Relaxed structures from a DFT study of gaseous LaH(NHMe)2; name: hydridobis(methylamido)lanthanum

They can include metastable forms and fragments. An ion may have rearranged or come apart. Learned potentials proposed many of the starting structures.

The neutral form of LaH(NHMe)2 (2 C, 9 H, 1 La and 2 N atoms, singlet), relaxed in ωB97X-D3(BJ):
14
pbc="F F F"
La -0.087 0.123 0.117
H -1.045 1.575 1.452
C -1.883 1 -2.252
N -0.814 0.034 -2.043
H -2.851 0.545 -2.539
H -1.647 1.776 -3.006
H -2.082 1.554 -1.306
H -0.613 -0.474 -2.895
C 1.783 -0.849 2.392
N 1.572 -1.177 0.989
H 2.794 -0.459 2.616
H 1.077 -0.045 2.701
H 1.593 -1.692 3.084
H 2.202 -1.911 0.69

The cation of LaH(NHMe)2 (2 C, 9 H, 1 La and 2 N atoms, charge +1, doublet), relaxed in ωB97X-D3(BJ):
14
pbc="F F F"
La 1.167 0.683 -0.423
H -1.224 2.818 -0.833
C -1.799 0.848 -0.562
N -0.995 1.905 -1.217
H -1.543 -0.133 -1.001
H -2.885 0.986 -0.665
H -1.564 0.822 0.517
H -1.207 1.952 -2.21
C 2.036 -1.667 1.088
N 0.732 -1.136 0.717
H 2.249 -2.661 0.66
H 2.849 -1.004 0.69
H 2.209 -1.702 2.177
H -0.024 -1.712 1.062

The anion of LaH(NHMe)2 (2 C, 9 H, 1 La and 2 N atoms, charge -1, doublet), relaxed in ωB97X-D3(BJ):
14
pbc="F F F"
La -1.292 -0.507 0.233
H -1.813 -1.456 2.195
C -0.166 1.967 1.878
N 0.122 1.294 0.624
H -1.008 1.456 2.392
H 0.671 1.949 2.609
H -0.48 3.027 1.766
H 0.876 1.754 0.132
C 0.689 -1.304 -2.117
N -0.221 -1.977 -1.21
H 0.658 -0.209 -1.933
H 1.757 -1.591 -1.993
H 0.441 -1.429 -3.192
H -0.234 -2.974 -1.384

The neutral form of La(NHMe)2 (2 C, 8 H, 1 La and 2 N atoms, doublet), relaxed in ωB97X-D3(BJ):
13
pbc="F F F"
La -0.944 1.383 1.303
C -1.249 -1.803 0.144
N -1.737 -0.715 0.983
H -0.341 -1.48 -0.397
H -1.977 -2.119 -0.626
H -0.965 -2.703 0.722
H -2.576 -1.018 1.474
C 1.719 1.113 -0.798
N 0.93 1.9 0.141
H 1.759 1.556 -1.812
H 2.762 0.955 -0.464
H 1.272 0.109 -0.913
H 1.347 2.823 0.243

The cation of La(NHMe)2 (2 C, 8 H, 1 La and 2 N atoms, charge +1, singlet), relaxed in ωB97X-D3(BJ):
13
pbc="F F F"
La -1.027 -0.85 0.513
C 1.91 -1.053 0.903
N 0.749 -1.828 1.349
H 2.48 -0.61 1.736
H 2.602 -1.635 0.273
H 1.576 -0.195 0.274
H 1.023 -2.613 1.926
C -1.915 1.493 -1.213
N -0.663 0.936 -0.714
H -2.11 2.519 -0.859
H -1.989 1.486 -2.314
H -2.774 0.878 -0.849
H 0.138 1.472 -1.026

The anion of La(NHMe)2 (2 C, 8 H, 1 La and 2 N atoms, charge -1, singlet), relaxed in ωB97X-D3(BJ):
13
pbc="F F F"
La -0.065 -1.721 -1.266
C 1.643 1.302 -0.954
N 1.39 0.038 -1.624
H 2.68 1.399 -0.567
H 0.977 1.402 -0.078
H 1.451 2.19 -1.593
H 2.014 -0.048 -2.426
C -1.608 -0.448 1.586
N -1.447 -1.472 0.567
H -2.614 0.024 1.586
H -0.885 0.37 1.413
H -1.421 -0.813 2.617
H -2.114 -2.224 0.739
